Relaxed structures: In0.25Ga0.75Sb/Al0.125Ga0.875Sb on GaSb(001)

Each layer is strained to the substrate's lattice, and an alloy is one quasirandom cell.

A superlattice of the two layers (Al4Ga37In7Sb48), relaxed in r2SCAN:
96
Lattice="8.6394 0 0 0 8.6394 0 0 0 37.3091" pbc="T T T"
Ga 4.374 0.001 0.794
In 8.596 0.003 0.788
Ga 4.361 4.319 0.8
Ga 8.593 4.321 0.778
Sb 2.15 4.327 2.227
Sb 2.254 8.637 2.312
Sb 6.481 4.309 2.404
Sb 6.398 0.011 2.489
In 2.166 2.186 3.987
Ga 6.459 2.181 4.011
In 2.165 6.457 3.996
Ga 6.458 6.459 3.963
Sb 4.395 2.173 5.642
Sb 8.552 2.16 5.621
Sb 4.421 6.467 5.609
Sb 8.525 6.479 5.589
Ga 4.366 4.334 7.135
Ga 8.585 4.334 7.133
Ga 4.368 8.624 7.136
Ga 8.585 8.624 7.135
Sb 2.168 4.397 8.581
Sb 2.158 8.551 8.6
Sb 6.476 0.002 8.731
Sb 6.463 4.32 8.709
In 2.176 2.165 10.238
Ga 6.457 2.176 10.236
Ga 2.182 6.46 10.218
Ga 6.463 6.466 10.23
Sb 8.629 6.402 11.715
Sb 8.532 2.243 11.811
Sb 4.339 6.479 11.795
Sb 4.422 2.152 11.886
Ga 4.373 4.338 13.364
Ga 8.574 4.349 13.364
Ga 4.391 8.613 13.379
In 8.581 8.614 13.392
Sb 2.154 4.322 14.78
Sb 2.262 0.001 14.886
Sb 6.469 4.345 14.998
Sb 6.391 8.619 15.104
In 2.176 2.196 16.556
Ga 6.45 2.19 16.571
In 2.177 6.447 16.555
Ga 6.449 6.451 16.609
Sb 4.4 2.187 18.222
Sb 8.548 2.173 18.17
Sb 4.388 6.455 18.233
Sb 8.56 6.469 18.18
Ga 4.351 0.001 19.72
Al 8.609 0.001 19.703
Ga 8.608 4.32 19.712
Ga 4.35 4.32 19.765
Sb 2.165 0.005 21.219
Sb 2.148 4.317 21.23
Sb 6.492 4.326 21.294
Sb 6.478 8.633 21.281
Ga 2.159 2.159 22.768
Al 6.481 2.157 22.812
Ga 2.16 6.483 22.759
Ga 6.482 6.482 22.808
Sb 0.019 2.158 24.322
Sb 4.302 2.162 24.32
Sb 0.013 6.483 24.311
Sb 4.309 6.479 24.309
Ga 0.009 4.323 25.841
Ga 4.313 4.323 25.841
Ga 0.009 8.637 25.841
Ga 4.313 8.638 25.842
Sb 6.484 0 27.357
Sb 2.163 4.323 27.369
Sb 6.48 4.321 27.359
Sb 2.158 8.637 27.367
Ga 2.16 2.159 28.885
Ga 6.485 2.16 28.887
Ga 2.161 6.481 28.885
Ga 6.485 6.481 28.887
Sb 4.318 2.148 30.404
Sb 0.007 2.165 30.417
Sb 0.009 6.474 30.414
Sb 4.317 6.493 30.401
Ga 0.011 4.323 31.946
Ga 4.313 4.323 31.894
Al 0.013 8.636 31.956
Ga 4.313 8.637 31.951
Sb 6.455 4.323 33.418
Sb 2.191 4.321 33.46
Sb 2.175 8.638 33.514
Sb 6.472 8.629 33.469
Ga 2.193 2.183 35.02
Al 6.459 2.178 34.97
Ga 2.191 6.457 35.025
Ga 6.456 6.454 34.966
Sb 8.628 2.248 36.473
Sb 8.614 6.396 36.471
Sb 4.344 2.165 36.572
Sb 4.355 6.474 36.568
